Relaxed structures: amorphous SiO2/HfO2 with an oxide layer of 75% Tb and 25% Sr

Each slab has the added oxide between SiO2 below and HfO2 above. Learned potentials melted, quenched and relaxed it. DFT then relaxed only its middle, for up to 12 steps.

A slab (Hf24O107Si24Sr2Tb6), relaxed in r2SCAN:
163
Lattice="10.5 0 0 0 10.5 0 0 0 29" pbc="T T F"
O 4.412 6.795 5.149
O 7.144 5.593 5.25
O 6.762 8.245 5.288
O 9.366 8.758 5.297
O 7.743 0.365 5.482
O 1.712 7.989 5.479
O 9.973 4.476 5.731
O 1.966 5.513 5.685
Si 6.051 6.814 5.664
Si 2.872 6.86 5.869
Si 7.913 9.271 5.877
O 7.751 3.126 6.027
Si 8.308 4.665 6.053
Si 0.274 8.526 6.117
O 5.55 1.588 6.158
Si 7.18 1.645 6.358
Si 0.908 4.649 6.59
O 0.64 10.018 6.608
O 3.124 0.401 6.709
O 1.903 3.441 7.113
Si 4.538 0.977 7.276
O 5.881 6.712 7.276
O 10.245 7.582 7.316
O 3.268 7.054 7.447
O 8.402 5.485 7.451
O 7.734 9.245 7.526
Si 1.796 0.036 7.579
O 4.245 4.676 7.651
O 7.498 1.3 7.936
O 0.429 5.288 8.023
Si 4.544 6.226 8.034
Si 3.195 3.532 8.125
Si 9.655 6.299 8.101
O 5.365 10.351 8.127
O 4.045 2.17 8.234
O 1.057 1.199 8.473
Si 6.973 10.341 8.485
O 2.264 9.379 8.624
O 2.417 3.35 9.602
O 4.778 6.551 9.576
O 9.358 6.63 9.62
Si 1.421 1.955 9.883
O 7.239 10.019 10.012
Si 2.256 9.593 10.26
O 2.145 0.692 10.652
O 0.242 2.629 10.719
O 1.004 8.674 10.794
O 3.632 9.08 10.914
O 5.896 1.602 11.012
Si 5.476 6.177 11.006
O 7.114 6.251 10.972
Si 8.721 6.385 11.082
Si 6.796 0.327 11.39
O 4.863 4.785 11.415
Sr 1.482 4.791 11.492
O 9.307 5.075 11.816
O 9.181 7.741 11.92
O 8.133 0.783 12.141
O 5.087 7.28 12.112
Tb 9.008 2.712 12.199
Si 0.208 8.339 12.177
Si 4.571 8.807 12.214
O 5.889 9.76 12.257
Tb 4.956 2.899 12.403
O 2.657 3.063 12.729
O 0.926 7.004 12.861
O 0.38 9.57 13.155
O 7.234 3.467 13.446
O 3.787 8.955 13.6
O 0.181 2.647 13.77
Si 1.829 2.42 13.939
O 4.969 1.6 14.193
O 2.198 0.869 14.255
O 2.509 5.777 14.347
Sr 7.924 5.883 14.261
Si 1.065 6.543 14.444
O 10.38 5.518 14.874
O 4.693 4.294 14.994
Tb 4.211 10.373 15.05
Hf 0.774 9.997 15.062
O 9.294 9.726 15.188
Tb 6.323 2.78 15.329
O 2.113 3.404 15.307
Si 3.203 4.704 15.371
O 1.157 7.881 15.398
Tb 10.064 3.352 15.845
O 7.22 8.252 16.016
O 7.068 0.564 16.059
O 7.911 4.258 16.098
Si 7.992 9.69 16.058
O 0.428 1.192 16.18
O 2.599 10.033 16.567
O 3.02 5.379 16.863
Tb 1.797 7.866 17.617
O 8.377 9.701 17.716
Hf 1.669 0.966 17.812
O 5.838 2.603 17.779
O 8.389 2.529 17.883
O 3.001 2.613 17.919
O 0.486 2.979 17.86
O 0.678 5.981 17.924
O 5.923 6.106 17.858
O 8.433 6.205 17.871
O 0.546 9.623 17.877
O 5.82 9.622 17.986
Hf 7.347 4.455 18.086
Hf 7.163 7.806 18.098
Hf 7.137 0.907 18.249
Hf 1.931 4.358 18.284
O 3.558 7.787 18.967
O 3.375 0.579 19.196
Hf 4.497 2.573 19.317
Hf 4.711 6.1 19.44
Hf 9.838 6.201 19.411
Hf 9.807 9.61 19.421
Hf 9.736 2.614 19.456
Hf 4.547 9.535 19.465
O 8.701 4.404 19.595
O 3.46 4.498 19.577
O 8.617 7.967 19.571
O 8.598 0.811 19.695
O 0.673 0.984 19.723
O 5.966 4.334 19.815
O 0.665 7.878 19.848
O 5.855 0.945 19.877
O 5.96 7.802 19.902
O 0.708 4.377 19.954
O 4.792 2.63 21.544
O 10.046 2.628 21.52
O 4.791 6.129 21.543
O 10.045 6.127 21.52
O 4.791 9.628 21.544
O 10.044 9.627 21.52
O 2.074 2.622 21.729
O 7.319 2.631 21.727
O 2.073 6.123 21.726
O 7.318 6.128 21.728
O 2.074 9.624 21.729
O 7.316 9.629 21.73
Hf 0.959 0.873 22.008
Hf 6.204 0.88 22.025
Hf 0.959 4.373 22.005
Hf 6.204 4.378 22.026
Hf 0.959 7.874 22.005
Hf 6.204 7.878 22.025
Hf 3.539 2.622 23.127
Hf 8.796 2.628 23.108
Hf 3.538 6.123 23.125
Hf 8.796 6.127 23.107
Hf 3.539 9.622 23.127
Hf 8.795 9.627 23.107
O 2.391 0.872 23.548
O 4.834 0.876 23.499
O 7.648 0.881 23.542
O 10.087 0.877 23.475
O 2.391 4.373 23.543
O 4.835 4.376 23.501
O 7.65 4.38 23.544
O 10.09 4.375 23.476
O 2.391 7.872 23.543
O 4.835 7.874 23.5
O 7.649 7.877 23.542
O 10.088 7.878 23.474

A slab (Hf24O107Si24Sr2Tb6), relaxed in r2SCAN:
163
Lattice="10.5 0 0 0 10.5 0 0 0 29" pbc="T T F"
O 4.008 6.889 5.145
O 0.987 2.714 5.283
O 1.86 5.415 5.272
O 1.375 8.033 5.329
O 0.278 0.039 5.476
O 5.607 4.732 5.516
O 6.736 7.254 5.53
Si 2.464 6.873 5.742
O 9.162 8.438 5.683
Si 5.41 6.345 5.84
O 5.872 1.86 5.866
Si 0.933 4.253 5.905
O 9.908 4.815 6.01
Si 0.179 8.973 5.982
Si 1.073 1.298 6.135
O 6.916 9.828 6.129
Si 6.163 3.413 6.333
Si 7.649 8.38 6.321
O 2.594 0.757 6.356
O 7.766 3.491 6.351
Si 6.219 0.589 6.863
Si 8.824 4.387 7.151
O 1.383 4.031 7.434
O 5.21 6.527 7.438
O 2.664 7.051 7.362
O 4.829 0.07 7.559
O 0.377 8.959 7.581
O 0.527 1.597 7.665
Si 3.307 0.58 7.811
O 5.564 3.476 7.833
O 8.032 5.595 7.831
O 7.77 8.082 7.931
O 7.292 1.156 7.975
Si 3.836 6.4 8.289
O 3.392 2.081 8.434
Si 0.557 3.048 8.413
O 9.531 3.603 8.391
O 3.46 4.846 8.412
Si 4.21 3.451 8.697
O 2.446 10.055 8.773
Si 7.962 6.808 8.89
Si 1.066 9.246 9.006
Si 7.387 0.972 9.634
O 4.069 6.998 9.743
O 1.305 7.774 9.688
O 9.267 7.003 9.805
O 1.159 3.209 9.907
O 6.728 6.556 9.91
O 0.184 10.037 10.103
O 8.711 1.562 10.243
O 4.659 3.662 10.232
O 6.134 1.772 10.293
O 6.947 9.976 10.264
Si 0.134 7.171 10.644
Si 5.37 6.805 10.685
Si 5.943 3.142 11.111
O 0.55 5.661 11.084
Si 1.128 4.153 11.226
O 7.283 3.966 11.451
O 5.319 8.199 11.47
Si 6.238 9.575 11.676
O 2.655 4.259 11.819
O 5.042 5.669 11.81
Si 0.284 9.874 11.76
O 0.005 8.188 11.915
O 1.86 10.124 12.158
Tb 8.928 2.344 12.274
O 0.332 3.426 12.407
O 5.035 10.419 12.36
O 9.857 0.363 12.577
Sr 3.312 1.745 12.62
O 5.387 2.958 12.63
Si 3.619 5.358 12.593
O 2.756 6.686 12.737
O 7.394 9.015 12.671
Tb 3.397 8.765 12.773
Hf 6.428 4.554 13.622
O 6.743 6.656 13.852
O 8.057 3.5 14.037
O 4.073 4.734 13.989
Sr 0.902 5.417 14.073
Si 7.21 8.186 14.077
O 3.593 8.892 14.876
O 3.781 1.526 14.998
O 8.53 8.327 15.039
O 6.297 9.275 14.96
O 9.452 5.546 15.311
O 6.079 4.197 15.557
O 1.126 7.411 15.598
Hf 4.643 10.401 15.697
Tb 4.08 3.501 16.004
O 2.142 4.497 16.214
Tb 8.162 4.114 16.342
Hf 9.853 7.201 16.326
O 6.301 0.897 16.499
Hf 7.785 9.832 16.499
Tb 3.002 7.646 16.736
O 9.886 3.086 17.234
O 9.43 8.946 17.311
O 3.96 9.669 17.409
O 6.63 8.732 17.561
O 8.011 5.956 17.693
O 4.628 6.228 17.656
Hf 0.994 4.233 17.782
O 0.122 6.067 17.88
O 4.379 2.408 17.986
O 8.133 0.577 18.216
Hf 6.294 1.63 18.443
Hf 6.435 7.023 18.402
O 7.604 3.073 18.65
O 1.266 2.428 18.723
O 2.746 7.786 18.936
Hf 9.547 2.331 19.165
O 2.421 4.551 19.2
Hf 9.317 6.119 19.506
Tb 9.045 9.39 19.464
Hf 3.796 9.466 19.473
Hf 3.091 2.456 19.57
Hf 3.798 5.903 19.561
O 2.727 0.539 19.748
O 10.127 4.211 19.846
O 7.797 7.446 19.773
O 5.449 0.498 19.856
O 5.131 7.651 19.94
O 10.201 0.673 20.007
O 4.98 4.337 19.985
O 10.412 7.655 19.999
O 3.917 2.427 21.619
O 9.167 2.43 21.608
O 3.916 5.926 21.62
O 9.17 5.932 21.605
O 3.913 9.434 21.62
O 9.167 9.441 21.605
O 1.198 2.431 21.811
O 6.445 2.428 21.814
O 1.199 5.928 21.807
O 6.445 5.931 21.806
O 1.196 9.433 21.813
O 6.442 9.431 21.807
Hf 0.082 0.683 22.093
Hf 5.328 0.68 22.103
Hf 0.084 4.179 22.09
Hf 5.331 4.179 22.1
Hf 0.086 7.68 22.089
Hf 5.33 7.68 22.1
Hf 2.668 2.428 23.206
Hf 7.922 2.429 23.196
Hf 2.667 5.926 23.203
Hf 7.921 5.931 23.19
Hf 2.666 9.43 23.206
Hf 7.92 9.431 23.192
O 1.52 0.681 23.627
O 3.964 0.679 23.581
O 6.774 0.678 23.625
O 9.216 0.683 23.569
O 1.52 4.18 23.627
O 3.965 4.176 23.576
O 6.775 4.184 23.621
O 9.215 4.182 23.561
O 1.523 7.677 23.621
O 3.965 7.678 23.576
O 6.776 7.682 23.62
O 9.217 7.683 23.558

A slab (Hf24O107Si24Sr2Tb6), relaxed in r2SCAN:
163
Lattice="10.5 0 0 0 10.5 0 0 0 29" pbc="T T F"
O 7.545 0.778 5.172
O 10.329 0.141 5.288
O 1.851 8.677 5.4
O 4.796 1.503 5.516
O 2.401 5.958 5.618
O 2.276 0.732 5.666
O 6.737 3.185 5.684
Si 8.825 0.057 5.901
Si 6.364 1.635 5.929
O 4.416 7.71 5.901
O 8.548 8.969 5.896
Si 1.202 10.078 5.994
O 6.147 5.694 6.096
Si 2.773 7.508 6.053
O 2.776 3.269 6.176
Si 3.366 1.736 6.283
O 0.393 4.509 6.632
Si 2.027 4.667 6.586
Si 6.69 4.343 6.797
O 9.346 6.672 6.837
Si 5.548 6.995 6.858
Si 8.456 7.984 7.161
O 8.212 4.478 7.339
O 8.913 0.657 7.433
Si 9.656 5.201 7.448
O 6.854 7.806 7.37
O 6.475 1.238 7.511
O 0.888 9.844 7.584
O 2.497 7.604 7.653
O 3.584 1.217 7.799
O 5.593 3.934 7.939
O 2.55 5.073 8.074
O 4.798 6.534 8.218
Si 7.773 1.135 8.495
O 9.142 8.653 8.466
Si 3.217 6.475 8.564
Si 0.05 9.358 8.886
O 10.115 5.268 8.995
O 8.686 2.347 9.194
Si 3.476 1.079 9.404
Si 6.001 4.112 9.544
O 7.282 5.129 9.615
O 7.3 0.243 9.795
O 0.938 8.381 9.857
O 2.52 10.403 9.902
O 4.836 0.604 10.117
O 3.036 2.476 10.056
Si 8.838 5.416 10.108
O 10.431 10.492 10.063
O 3.071 6.626 10.155
O 6.338 2.697 10.278
O 4.771 4.693 10.361
O 0.554 2.714 10.589
Si 6.218 1.133 10.737
Si 9.446 2.569 10.651
Si 1.311 9.743 10.733
O 8.753 6.728 11.027
O 9.064 4.163 11.156
Si 3.595 5.456 11.153
Si 2.019 2.914 11.253
O 2.371 4.484 11.523
O 8.882 1.613 11.749
Tb 7.531 8.623 11.673
O 5.378 8.531 12.083
O 6.321 0.744 12.276
O 1.546 9.664 12.273
O 4.264 6.07 12.469
O 2.247 2.082 12.618
Si 5.284 7.203 13.013
Tb 8.586 5.359 13.113
O 6.846 6.735 13.062
Sr 3.815 10.346 13.239
O 8.43 9.325 13.446
Tb 8.113 1.248 13.715
O 10.336 6.622 13.719
Tb 0.218 9.034 14.06
O 8.273 3.5 14.212
O 0.634 4.122 14.207
O 10.402 0.896 14.387
O 4.653 7.645 14.442
Hf 1.395 2.171 14.585
Si 0.77 5.683 14.683
O 2.298 6.193 14.732
O 2.374 8.834 14.761
Si 3.177 7.518 15.197
O 3.054 1.299 15.35
O 6.962 0.54 15.556
Tb 7.742 8.804 15.719
O 9.812 8.908 15.953
Tb 9.407 3.619 16.076
O 10.451 5.687 16.114
O 7.205 6.772 16.305
O 0.783 2.528 16.438
O 3.532 7.274 16.731
Sr 10.236 0.459 17.311
Hf 3.449 1.121 17.332
O 8.424 2.2 17.45
O 5.136 2.416 17.417
Hf 6.731 1.098 17.492
O 7.972 9.902 17.742
O 4.968 10.306 17.734
O 1.984 10.308 17.823
O 8.617 4.727 17.872
O 1.652 4.845 18
O 5.051 5.219 18.047
Hf 6.978 6.124 18.098
Hf 10.382 6.02 18.159
Hf 3.19 6.19 18.349
O 1.259 7.385 18.488
O 8.846 7.176 18.716
O 3.112 2.413 18.914
O 6.433 7.78 19.06
Hf 5.065 3.551 19.254
O 6.743 2.304 19.389
O 10.334 2.385 19.363
Hf 8.502 3.318 19.4
Hf 8.341 8.94 19.445
Hf 1.747 9.106 19.398
Hf 1.489 3.474 19.486
O 3.514 7.778 19.497
Hf 5.021 9.168 19.464
O 10.266 9.745 19.715
O 6.862 4.796 19.863
O 10.336 4.937 19.905
O 3.334 4.797 19.961
O 6.757 10.163 19.994
O 3.35 10.262 20.008
O 1.556 3.684 21.571
O 5.058 3.683 21.568
O 8.56 3.685 21.566
O 1.55 8.935 21.563
O 5.059 8.933 21.563
O 8.569 8.935 21.563
O 1.557 0.962 21.758
O 5.058 0.959 21.759
O 8.56 0.962 21.755
O 1.555 6.209 21.759
O 5.056 6.208 21.76
O 8.557 6.211 21.755
Hf 3.305 10.348 22.047
Hf 6.81 10.346 22.045
Hf 10.308 10.343 22.049
Hf 3.304 5.094 22.053
Hf 6.807 5.095 22.05
Hf 10.305 5.093 22.051
Hf 8.56 2.429 23.149
Hf 1.554 7.682 23.148
Hf 5.057 7.681 23.147
Hf 8.559 7.681 23.146
Hf 1.557 2.428 23.153
Hf 5.058 2.43 23.15
O 3.307 3.724 23.526
O 6.809 3.723 23.521
O 10.303 3.721 23.525
O 3.303 8.974 23.515
O 6.81 8.973 23.515
O 10.308 8.972 23.526
O 3.307 1.282 23.574
O 6.809 1.281 23.573
O 10.307 1.278 23.576
O 3.305 6.534 23.575
O 6.807 6.533 23.574
O 10.304 6.529 23.576

A slab (Hf24O107Si24Sr2Tb6), relaxed in r2SCAN:
163
Lattice="10.5 0 0 0 10.5 0 0 0 29" pbc="T T F"
O 3.939 5.173 5.322
O 6.318 6.711 5.299
O 8.316 8.392 5.477
O 9.181 1.003 5.619
O 1.421 1.264 5.553
O 1.202 4.577 5.617
O 3.978 0.631 5.753
O 8.992 4.563 5.815
O 10.44 6.802 5.825
O 5.67 9.144 5.785
O 0.269 9.429 5.753
O 6.534 1.057 5.978
Si 5.37 5.598 5.99
Si 0.126 0.5 6.136
O 6.305 4.277 6.147
Si 6.825 8.054 6.06
Si 2.709 4.539 6.209
Si 9.786 8.22 6.184
Si 10.389 5.257 6.298
Si 5.329 0.082 6.428
Si 2.78 1.459 6.422
O 3.137 3.019 6.506
Si 7.97 1.132 6.7
Si 7.769 4.099 6.805
O 8.038 2.604 7.335
O 4.993 6.322 7.391
O 2.613 5.385 7.593
O 0.086 0.824 7.748
O 7.034 8.044 7.689
O 9.595 8.329 7.799
O 8.042 10.459 7.812
O 2.591 0.856 7.923
O 10.423 5.112 7.932
O 5.168 0.045 8.051
O 7.86 4.992 8.155
Si 3.793 6.082 8.434
Si 8.206 8.943 8.378
Si 1.27 0.757 8.85
O 4.902 2.59 8.964
Si 9.235 4.966 9.024
O 3.185 7.477 9.036
Si 5.511 1.129 9.298
O 1.436 9.706 9.385
O 9.115 3.47 9.638
O 4.64 5.287 9.586
Tb 6.742 6.493 9.726
O 7.06 1.506 9.884
O 7.854 8.728 9.922
O 1.167 1.817 9.998
Si 1.999 8.27 9.979
O 8.883 6.093 10.088
Si 4.775 3.701 10.216
O 6.601 4.094 10.299
O 0.821 7.286 10.347
O 3.056 3.669 10.397
Si 7.773 2.932 10.451
O 4.825 0.481 10.643
Si 1.961 2.72 11.092
O 2.771 8.69 11.364
O 5.049 2.899 11.647
O 6.08 7.011 11.649
O 0.755 3.487 11.794
O 8.498 2.633 11.881
Si 4.453 1.433 11.984
Tb 9.902 6.915 12.003
O 2.809 1.677 12.094
Sr 6.925 9.782 12.079
Si 9.797 3.462 12.608
O 9.427 4.998 12.757
Si 2.558 8.175 12.884
Si 5.45 6.74 13.104
O 5.131 0.763 13.248
O 3.869 7.198 13.174
O 1.143 7.48 13.276
O 8.737 8.252 13.47
O 10.172 2.617 13.905
O 5.701 5.391 13.897
O 6.127 7.997 13.976
O 2.664 9.36 13.974
Sr 2.706 1.326 14.702
Si 7.627 8.393 14.666
O 7.344 9.958 14.902
O 0.345 0.216 15.388
O 4.559 2.972 15.424
Tb 4.256 8.486 15.362
Tb 0.522 8.605 15.358
Tb 6.119 1.248 15.574
Hf 10.069 1.966 15.771
O 8.024 2.584 15.834
Hf 5.139 4.781 15.78
O 3.89 6.337 15.907
O 7.847 7.377 15.886
O 4.273 0.016 16.058
O 1.369 2.757 16.392
O 2.29 8.283 16.505
O 6.528 4.697 17.23
O 10.023 8.098 17.419
O 6.445 1.535 17.742
O 9.456 1.818 17.712
O 4.055 4.765 17.745
O 4.631 8.22 17.69
Hf 7.863 3.172 17.844
O 9.093 4.964 17.831
Hf 8.292 7.023 17.848
Hf 2.552 3.353 17.917
Hf 3.035 6.747 17.851
Tb 3.121 9.986 17.968
O 3.591 1.66 18.085
O 1.552 5.347 18.14
O 7.397 8.72 18.442
O 1.114 0.013 18.639
O 2.037 8.072 19.053
Hf 0.189 8.684 19.249
Hf 5.222 1.689 19.305
O 1.22 3.078 19.326
Hf 5.473 4.923 19.282
Hf 10.457 4.867 19.296
O 6.796 6.46 19.257
Hf 5.742 8.28 19.343
Hf 10.438 1.429 19.375
O 6.616 3.283 19.506
O 4.221 6.634 19.719
O 9.639 6.802 19.698
O 4.624 10.188 19.692
O 9.254 3.238 19.819
O 4.076 3.346 19.86
O 9.42 10.235 19.893
O 0.124 1.485 21.46
O 5.375 1.485 21.462
O 0.125 4.994 21.457
O 5.375 4.99 21.461
O 0.126 8.492 21.459
O 5.375 8.491 21.461
O 2.847 1.495 21.655
O 8.097 1.496 21.655
O 2.848 4.994 21.656
O 8.096 4.995 21.654
O 2.847 8.493 21.654
O 8.099 8.493 21.655
Hf 3.962 3.245 21.948
Hf 9.21 3.246 21.944
Hf 3.962 6.745 21.945
Hf 9.213 6.744 21.942
Hf 3.963 10.244 21.944
Hf 9.213 10.244 21.942
Hf 1.377 1.491 23.044
Hf 6.627 1.492 23.046
Hf 1.376 4.993 23.044
Hf 6.627 4.993 23.046
Hf 1.377 8.493 23.044
Hf 6.629 8.492 23.045
O 0.084 3.245 23.413
O 5.334 3.243 23.419
O 0.083 6.745 23.416
O 5.334 6.747 23.417
O 0.083 10.244 23.416
O 5.335 10.245 23.417
O 2.525 3.243 23.472
O 7.775 3.245 23.471
O 2.525 6.743 23.469
O 7.776 6.742 23.47
O 2.524 10.243 23.468
O 7.775 10.243 23.468

A slab (Hf24O107Si24Sr2Tb6), relaxed in r2SCAN:
163
Lattice="10.5 0 0 0 10.5 0 0 0 29" pbc="T T F"
O 1.486 5.811 5.019
O 1.448 0.438 5.312
O 2.027 2.975 5.275
O 0.643 8.482 5.375
O 9.312 0.175 5.693
O 3.98 1.221 5.69
Si 1.259 4.335 5.732
O 10.128 4.132 5.772
O 6.756 0.891 5.856
Si 1.515 7.2 5.928
O 5.111 9.277 5.936
Si 0.287 9.986 5.935
Si 2.407 1.551 6.008
O 3.102 7.544 6.142
Si 5.26 0.381 6.261
Si 8.188 0.898 6.668
Si 4.492 8.036 6.82
O 7.865 5.227 6.948
O 8.543 2.497 6.994
Si 9.067 4.085 7.027
O 5.612 6.841 7.015
O 1.867 4.511 7.235
O 0.76 6.857 7.334
O 2.063 1.444 7.639
O 0.387 9.993 7.558
Si 6.961 6.324 7.814
O 5.217 0.581 7.861
O 8.077 10.421 8.013
Si 0.943 5.465 8.155
O 7.754 7.709 8.247
O 10.018 4.666 8.278
O 4.125 8.691 8.276
Si 0.948 0.635 8.559
Si 7.722 9.14 8.979
Si 4.861 9.972 8.97
O 6.356 5.598 9.111
O 0.04 1.721 9.347
O 1.545 5.663 9.601
O 6.248 9.372 9.577
O 1.775 10.326 9.704
O 4.19 0.18 10.259
O 0.616 8.183 10.292
O 8.668 8.868 10.264
O 8.595 2.761 10.673
Si 6.02 5.672 10.691
Si 1.869 9.091 10.729
Si 10.176 2.452 10.768
O 3.127 8.047 10.811
O 6.316 1.452 10.96
Si 0.744 5.424 10.988
Si 9.709 7.874 11.009
O 0.451 3.84 11.115
O 4.379 5.668 11.091
O 9.807 6.228 11.051
O 6.342 4.124 11.157
Si 7.178 2.739 11.421
Si 4.79 1.067 11.514
O 6.739 6.785 11.516
Si 3.322 6.733 11.778
O 4.059 2.441 11.906
O -0.001 1.464 11.999
O 1.875 5.954 12.048
O 1.63 9.556 12.281
O 9.71 8.419 12.538
O 4.807 0.155 12.846
Sr 6.112 8.566 12.946
O 7.178 2.779 13.027
Tb 4.955 3.886 13.137
O 3.955 7.174 13.188
Si 0.477 9.076 13.33
Si 0.374 1.411 13.592
O 1.91 1.708 13.974
O 10.417 10.409 14.075
O 1.026 7.957 14.338
O 10.069 2.572 14.412
O 3.408 4.481 14.625
O 7.567 7.558 14.649
Tb 3.824 0.655 14.841
Tb 7.951 3.09 15.003
O 8.938 5.23 14.966
O 5.31 2.541 15.052
O 6.351 5.009 15.156
Tb 1.442 3.654 15.258
Si 7.568 6.097 15.295
Tb 3.339 7.583 15.274
O 4.933 9.167 15.262
Tb 10.171 7.047 15.777
O 2.392 9.551 15.954
O 1.427 5.911 16.194
Hf 4.532 4.001 16.262
O 2.901 2.456 16.363
O 7.892 1.693 16.646
Sr 6.842 9.204 16.716
O 4.062 5.967 16.803
O 7.981 6.556 16.863
O 0.049 8.212 17.642
O 0.929 3.871 17.785
Hf 1.88 9.49 17.804
O 0.692 0.711 17.936
O 6.077 4.017 17.896
Hf 2.324 5.71 18.013
O 3.293 0.474 18.232
O 3.457 3.954 18.165
O 2.894 7.725 18.268
O 6.267 0.428 18.405
Hf 2.154 2.228 18.353
Hf 7.328 2.274 18.412
O 8.572 4.077 18.355
O 6.182 7.642 18.479
Hf 7.288 5.783 18.595
O 0.712 5.943 19.365
Hf 10.204 4.136 19.467
Hf 4.756 0.633 19.634
Hf 4.58 7.437 19.582
Hf 10.213 7.801 19.631
Hf 10.184 0.531 19.705
Hf 4.803 4.026 19.693
O 8.693 1.973 19.909
O 0.74 2.385 19.892
O 0.983 9.353 19.856
O 5.935 2.398 19.962
O 3.391 5.749 20.022
O 5.898 5.681 20.014
O 8.729 6.093 19.98
O 8.884 9.356 19.995
O 3.423 2.296 20.068
O 4.044 9.291 20.147
O 4.681 0.56 21.747
O 9.928 0.569 21.736
O 4.685 4.062 21.745
O 9.93 4.067 21.739
O 9.932 7.564 21.74
O 4.685 7.555 21.75
O 2.154 0.555 21.931
O 7.4 0.57 21.939
O 2.154 4.054 21.933
O 7.403 4.072 21.944
O 2.159 7.554 21.938
O 7.403 7.567 21.943
Hf 3.271 2.307 22.225
Hf 8.516 2.319 22.224
Hf 3.273 5.803 22.228
Hf 8.518 5.818 22.228
Hf 3.271 9.306 22.23
Hf 8.515 9.319 22.223
Hf 0.681 0.557 23.32
Hf 5.932 0.565 23.333
Hf 0.682 4.055 23.323
Hf 5.932 4.065 23.335
Hf 0.683 7.555 23.324
Hf 5.934 7.562 23.337
O 1.83 2.304 23.746
O 4.638 2.314 23.702
O 9.888 2.315 23.696
O 1.827 5.802 23.747
O 4.635 5.806 23.71
O 9.886 5.813 23.701
O 1.826 9.305 23.747
O 4.635 9.312 23.709
O 9.885 9.319 23.694
O 7.081 2.316 23.755
O 7.08 5.819 23.761
O 7.078 9.316 23.752

A slab (Hf24O107Si24Sr2Tb6), relaxed in r2SCAN:
163
Lattice="10.5 0 0 0 10.5 0 0 0 29" pbc="T T F"
O 3.78 10.468 5.005
O 1.109 0.936 5.083
O 9.047 0.356 5.294
O 6.567 9.819 5.264
O 8.426 7.992 5.422
Si 2.573 0.771 5.764
Si 8.095 9.594 5.796
Si 10.237 1.318 5.918
O 10.096 2.97 5.929
O 6.473 6.124 5.92
Si 5.128 10.182 5.929
O 3.135 2.263 6.103
O 8.878 5.301 6.168
Si 7.968 6.648 6.278
O 5.051 3.951 6.448
O 5.435 1.147 6.611
O 4.681 8.892 6.814
Si 4.541 2.48 6.899
Si 9.962 4.317 6.891
Si 5.628 5.337 7.071
O 0.673 5.413 7.17
O 2.347 10.496 7.2
O 8.275 9.634 7.409
O 10.433 0.871 7.473
O 2.32 7.533 7.589
O 4.578 6.407 7.679
O 7.896 7.128 7.847
Si 3.906 7.888 7.828
Si 0.96 6.769 8.064
O 10.276 7.886 8.052
Si 1.273 0.52 8.304
O 9.624 3.639 8.338
O 6.603 4.826 8.27
Si 8.754 8.41 8.36
O 4.354 2.448 8.505
O 1.773 1.91 8.995
O 7.167 2.474 9.004
Si 5.806 3.36 9.065
O 4.303 8.376 9.337
Si 8.586 3.175 9.513
O 0.948 10.003 9.513
O 1.169 6.331 9.605
O 8.455 8.557 9.913
O 2.742 4.257 9.988
O 6.096 6.555 10.098
Si 2.258 2.725 10.328
O 9.282 2.04 10.423
O 8.138 4.496 10.436
O 5.604 4.013 10.541
Si 4.769 7.383 10.518
Si 2.144 5.598 10.653
Si 6.712 5.212 10.801
O 3.478 6.511 10.958
Si 1.005 9.884 11.145
O 3.299 1.888 11.197
O 0.928 3.185 11.202
Si 8.998 8.201 11.395
O 2.341 9.211 11.636
Si 10.274 2.164 11.731
O 9.629 6.742 11.669
O 10.121 9.272 11.695
O 0.827 0.85 11.909
O 5.178 7.982 12.001
O 1.455 5.681 12.128
O 6.81 5.785 12.351
O 7.727 8.354 12.382
Si 6.513 7.37 12.814
Si 0.122 6.303 12.922
Tb 2.803 1.191 13.143
O 9.513 2.453 13.055
Tb 2.91 7.69 13.189
O 0.804 7.535 13.733
Sr 8.038 3.949 14.049
O 9.815 5.512 14.045
O 2.97 3.129 14.058
O 3.938 5.815 14.113
O 2.899 9.658 14.202
O 5.559 3.6 14.307
O 6.301 7.508 14.363
Si 4.053 4.235 14.495
O 4.782 0.526 15.679
Tb 6.499 9.529 15.807
Sr 10.19 7.21 15.937
Hf 3.243 9.723 16.133
O 4.096 4.368 16.197
Tb 5.571 6.278 16.166
Tb 5.618 2.464 16.302
O 4.719 8.313 16.323
O 7.406 1.004 16.441
O 7.26 4.464 16.441
O 7.847 7.911 16.522
O 2.117 0.736 16.84
O 1.897 8.208 16.809
Tb 2.966 4.4 18.138
O 4.15 2.463 18.227
O 4.106 6.324 18.218
O 6.487 9.637 18.161
O 9.128 2.648 18.303
O 6.641 2.708 18.317
Hf 7.828 4.44 18.333
O 6.625 6.225 18.272
O 9.204 6.226 18.25
O 9.097 9.697 18.328
Hf 7.785 0.921 18.395
Hf 7.773 7.963 18.512
O 3.578 9.693 18.483
Hf 2.642 7.729 18.578
Hf 2.618 1.142 18.659
O 1.48 5.93 18.699
O 1.524 2.951 18.893
O 1.022 0.681 19.791
Hf 10.348 2.545 19.846
Hf 10.398 6.297 19.837
O 1.045 8.155 19.756
Hf 5.177 9.676 19.84
Hf 5.339 2.685 19.917
Hf 5.315 6.179 19.899
Hf 10.257 9.678 19.937
O 6.381 0.869 19.978
O 6.539 4.459 20.038
O 6.356 7.979 20.076
O 3.955 4.417 20.249
O 9.054 0.934 20.346
O 9.491 4.44 20.255
O 9.062 7.888 20.321
O 3.883 0.975 20.389
O 3.845 7.867 20.36
O 5.048 2.673 22.008
O 10.295 2.672 22.002
O 5.047 6.174 22.008
O 10.298 6.169 22
O 5.051 9.67 22.006
O 10.297 9.67 22.002
O 2.523 2.675 22.204
O 7.768 2.674 22.195
O 2.521 6.176 22.202
O 7.771 6.176 22.195
O 2.52 9.677 22.204
O 7.772 9.674 22.196
Hf 3.636 0.925 22.495
Hf 8.886 0.925 22.484
Hf 3.637 4.427 22.493
Hf 8.885 4.425 22.482
Hf 3.635 7.927 22.494
Hf 8.887 7.925 22.483
Hf 1.049 2.674 23.588
Hf 6.302 2.672 23.59
Hf 1.048 6.172 23.588
Hf 6.304 6.175 23.589
Hf 1.047 9.673 23.59
Hf 6.304 9.671 23.59
O 2.196 0.925 24.019
O 5.01 0.923 23.965
O 7.452 0.923 24.011
O 10.256 0.924 23.957
O 2.197 4.425 24.016
O 5.009 4.427 23.965
O 7.45 4.425 24.008
O 10.255 4.425 23.956
O 2.195 7.925 24.017
O 5.008 7.929 23.964
O 7.452 7.923 24.013
O 10.255 7.924 23.957
